Relaxed structures: Fm-3m ThSe(100) on F-43m AlSb(110)

3 cells of ThSe(100) on 2 of AlSb(110), with [011] along [1-10]; the film is strained by +4.0% and −1.9% in the plane and −0.1% along its normal. The learned potential PET-MAD placed the film on the substrate, for up to three pairs of terminations. DFT then relaxed up to 6 Å on each side of the interface, with the rest of the substrate held and the rest of the film rigid, and the same atoms of each slab alone.

The interface (22 Al, 22 Sb, 12 Se and 12 Th atoms), relaxed in r2SCAN+rVV10:
68
Lattice="4.3594 0 0 0 12.3304 0 0 0 48" pbc="T T F"
Sb 2.175 1.735 6.95
Sb 2.175 7.9 6.95
Al 4.353 0.486 7.76
Al 4.353 6.652 7.76
Al 2.182 3.056 9.278
Al 2.182 9.221 9.278
Sb 0.002 4.606 9.416
Sb 0.002 10.772 9.416
Sb 2.181 1.57 11.53
Sb 2.181 7.736 11.53
Al 4.359 0.02 11.576
Al 4.359 6.186 11.576
Al 2.18 3.083 13.733
Sb 0 4.624 13.733
Al 2.18 9.248 13.733
Sb 0 10.789 13.733
Al 0 0 15.913
Sb 2.18 1.541 15.913
Al 0 6.165 15.913
Sb 2.18 7.707 15.913
Al 2.18 3.083 18.092
Sb 0 4.624 18.092
Al 2.18 9.248 18.092
Sb 0 10.789 18.092
Al 0 0 20.272
Sb 2.18 1.541 20.272
Al 0 6.165 20.272
Sb 2.18 7.707 20.272
Al 2.18 3.083 22.452
Sb 0 4.624 22.452
Al 2.18 9.248 22.452
Sb 0 10.789 22.452
Sb 2.183 1.51 24.604
Sb 2.182 7.658 24.612
Al 0.003 12.311 24.626
Al 0.003 6.109 24.677
Al 2.185 9.278 26.712
Al 2.185 2.951 26.831
Sb 0.005 10.798 26.809
Sb 0.005 4.496 26.86
Al 0.009 6.242 28.86
Sb 2.189 7.772 28.907
Sb 2.189 1.546 29.088
Al 0.009 12.2 29.111
Se 0.011 5.249 31.331
Th 2.191 11.47 31.615
Se 0.011 9.389 31.717
Se 0.011 1.192 31.931
Th 2.191 3.207 31.948
Th 2.192 7.354 32.024
Th 0.019 5.247 34.601
Th 0.019 9.309 34.698
Th 0.02 1.176 34.788
Se 2.199 11.406 34.772
Se 2.2 3.213 34.952
Se 2.2 7.27 35.004
Se 0.022 1.106 37.652
Se 0.022 5.216 37.652
Se 0.022 9.326 37.652
Th 2.201 3.16 37.963
Th 2.201 7.27 37.963
Th 2.201 11.38 37.963
Th 0.031 1.071 40.487
Th 0.031 5.181 40.487
Th 0.031 9.291 40.487
Se 2.211 3.13 41.048
Se 2.211 7.24 41.048
Se 2.211 11.35 41.048

The strained slab of Fm-3m ThSe(100) alone (12 Se and 12 Th atoms), relaxed in r2SCAN+rVV10:
24
Lattice="4.3594 0 0 0 12.3304 0 0 0 23.04" pbc="T T F"
Se 0.303 0.95 6.804
Se 0.303 5.06 6.804
Se 0.303 9.17 6.804
Th 2.487 3.007 7.371
Th 2.487 7.116 7.371
Th 2.487 11.226 7.371
Th 0.062 0.949 9.898
Th 0.062 5.058 9.897
Th 0.062 9.169 9.898
Se 2.223 3.004 10.253
Se 2.224 7.114 10.253
Se 2.223 11.224 10.253
Se 0.071 0.955 12.912
Se 0.071 5.065 12.912
Se 0.071 9.175 12.912
Th 2.25 3.009 13.224
Th 2.25 7.12 13.224
Th 2.25 11.23 13.224
Th 0.079 0.921 15.747
Th 0.079 5.031 15.747
Th 0.079 9.141 15.747
Se 2.26 2.979 16.308
Se 2.26 7.089 16.308
Se 2.26 11.2 16.308
